Relaxed structures from a DFT study of the gas-phase reaction MoOF4 + SiCl(OSiH3)3 → MoOClF3 + SiF(OSiH3)3; second reactant: a molecular model of a chloride, surface modeled: silica

They can include metastable forms and fragments. Learned potentials proposed many of the starting structures.

The products' complex (1 Cl, 4 F, 9 H, 1 Mo, 4 O and 4 Si atoms, singlet), relaxed in ωB97X-D3(BJ):
23
pbc="F F F"
Mo -2.944 -0.415 -0.533
F -3.58 -1.081 1.052
F -1.655 0.264 -1.685
F -0.88 -0.577 0.8
F -2.807 1.221 0.325
O -4.306 -0.249 -1.413
Si 2.541 -1.585 2.17
H 3.807 -1.482 1.404
H 1.905 -2.901 1.914
H 2.805 -1.414 3.617
O 1.519 -0.373 1.706
Si 0.607 -0.021 0.434
Cl -2.275 -2.497 -1.129
O 1.102 -0.81 -0.866
Si 1.158 -0.706 -2.517
H 2.49 -1.209 -2.931
H 0.998 0.704 -2.938
H 0.098 -1.557 -3.101
O 0.478 1.55 0.191
Si -0.143 2.973 0.755
H 0.996 3.893 0.993
H -0.869 2.734 2.025
H -1.043 3.54 -0.272

The reactants' complex (1 Cl, 4 F, 9 H, 1 Mo, 4 O and 4 Si atoms, singlet), relaxed in ωB97X-D3(BJ):
23
pbc="F F F"
Mo 0.085 -2.37 1.636
F 1.849 -2.107 2.13
F -0.41 -1.37 3.104
F 0.693 -2.73 -0.065
F -1.555 -1.937 0.89
O -0.191 -3.882 2.19
Si -1.902 -1.52 -2.08
H -1.578 -2.936 -1.807
H -3.188 -1.137 -1.454
H -1.966 -1.291 -3.544
O -0.689 -0.559 -1.496
Si -0.293 0.555 -0.431
Cl -1.948 1.49 0.293
O 0.523 -0.104 0.848
Si 1.655 0.803 1.729
H 1.234 2.219 1.641
H 2.984 0.611 1.114
H 1.619 0.349 3.129
O 0.695 1.654 -1.073
Si 0.607 3.226 -1.578
H 1.876 3.531 -2.277
H -0.544 3.389 -2.499
H 0.443 4.114 -0.402
